Relaxed surfaces of MgSnO3 (R3c)

Miller indices refer to the conventional cell with roughly a = 5.2 Å, c = 13.9 Å. A slab's termination, or an adsorbate's site, needn't be the most stable one. Unless it was free, the lattice is the bulk crystal's, which may come from another functional.

A (11-20) slab (8 Mg, 24 O and 8 Sn atoms), relaxed in r2SCAN:
40
Lattice="5.5689 0 0 0.648 7.6156 0 0 0 24.2606" pbc="T T F"
O 4.942 6.846 7.159
O 2.678 1.912 7.506
O 1.277 4.178 7.45
Mg 0.733 2.301 8.132
Mg 0.803 5.972 8.112
Sn 2.951 0.059 8.232
Sn 3.016 3.811 8.31
O 0.897 0.351 8.852
O 2.99 5.74 8.959
O 4.723 3.107 9.159
O 1.93 3.022 9.893
O 3.709 0.392 10.075
O 5.789 5.711 10.064
Sn 0.092 0.013 10.754
Sn 0.345 3.839 10.822
Mg 3.8 6.069 10.828
Mg 3.479 2.206 10.885
O 5.485 1.895 11.535
O 3.99 4.184 11.611
O 2.277 6.9 11.848
O 5.061 6.9 12.413
O 1.206 4.184 12.649
O 2.7 1.895 12.726
Mg 0.694 2.206 13.375
Sn 3.13 3.839 13.438
Mg 1.016 6.069 13.433
Sn 2.876 0.013 13.506
O 0.925 0.392 14.186
O 3.004 5.711 14.197
O 4.714 3.022 14.368
O 1.939 3.107 15.102
O 5.774 5.74 15.301
O 3.681 0.351 15.408
Sn 0.166 0.059 16.029
Sn 5.801 3.811 15.951
Mg 3.518 2.301 16.129
Mg 3.587 5.972 16.149
O 5.462 1.912 16.755
O 4.061 4.178 16.81
O 2.157 6.846 17.102

A (11-20) slab (12 Mg, 36 O and 12 Sn atoms), relaxed in r2SCAN with the first 22 atoms held:
60
Lattice="5.5689 0 0 0.648 7.6156 0 0 0 29.4955" pbc="T T F"
O 2.253 6.876 11.866
O 5.037 6.876 12.395
O 1.205 4.189 12.636
O 2.684 1.9 12.669
Sn 2.817 0.021 13.439
Mg 0.679 2.238 13.439
Sn 3.141 3.829 13.439
Mg 1.003 6.046 13.439
O 0.881 0.381 14.242
O 3.008 5.708 14.209
O 4.713 3.068 14.483
O 1.929 3.068 15.012
O 3.665 0.381 15.253
O 5.792 5.708 15.286
Sn 0.033 0.021 16.056
Mg 3.463 2.238 16.056
Sn 0.357 3.829 16.056
Mg 3.787 6.046 16.056
O 5.468 1.9 16.826
O 3.989 4.189 16.86
O 2.253 6.876 17.101
O 5.037 6.876 17.63
O 4.93 6.854 7.162
O 1.261 4.18 7.446
O 2.658 1.91 7.501
Mg 0.718 2.299 8.138
Mg 0.789 5.975 8.117
Sn 2.934 0.059 8.234
Sn 3.003 3.81 8.297
O 0.883 0.351 8.87
O 2.979 5.738 8.956
O 4.705 3.103 9.164
O 1.918 3.024 9.879
O 3.688 0.391 10.076
O 5.78 5.705 10.061
Sn 0.063 0.01 10.771
Sn 0.346 3.833 10.828
Mg 3.791 6.054 10.821
Mg 3.477 2.218 10.862
O 5.475 1.893 11.56
O 3.99 4.178 11.616
O 2.691 1.893 17.936
O 1.205 4.178 17.88
Mg 0.692 2.218 18.634
Sn 2.848 0.01 18.725
Sn 3.13 3.833 18.668
Mg 1.007 6.054 18.674
O 0.904 0.391 19.419
O 2.996 5.705 19.435
O 4.702 3.024 19.616
O 1.92 3.103 20.332
O 5.763 5.738 20.54
O 3.668 0.351 20.626
Sn 5.787 3.81 21.198
Sn 0.149 0.059 21.262
Mg 3.502 2.299 21.357
Mg 3.573 5.975 21.379
O 5.443 1.91 21.995
O 4.045 4.18 22.05
O 2.146 6.854 22.333
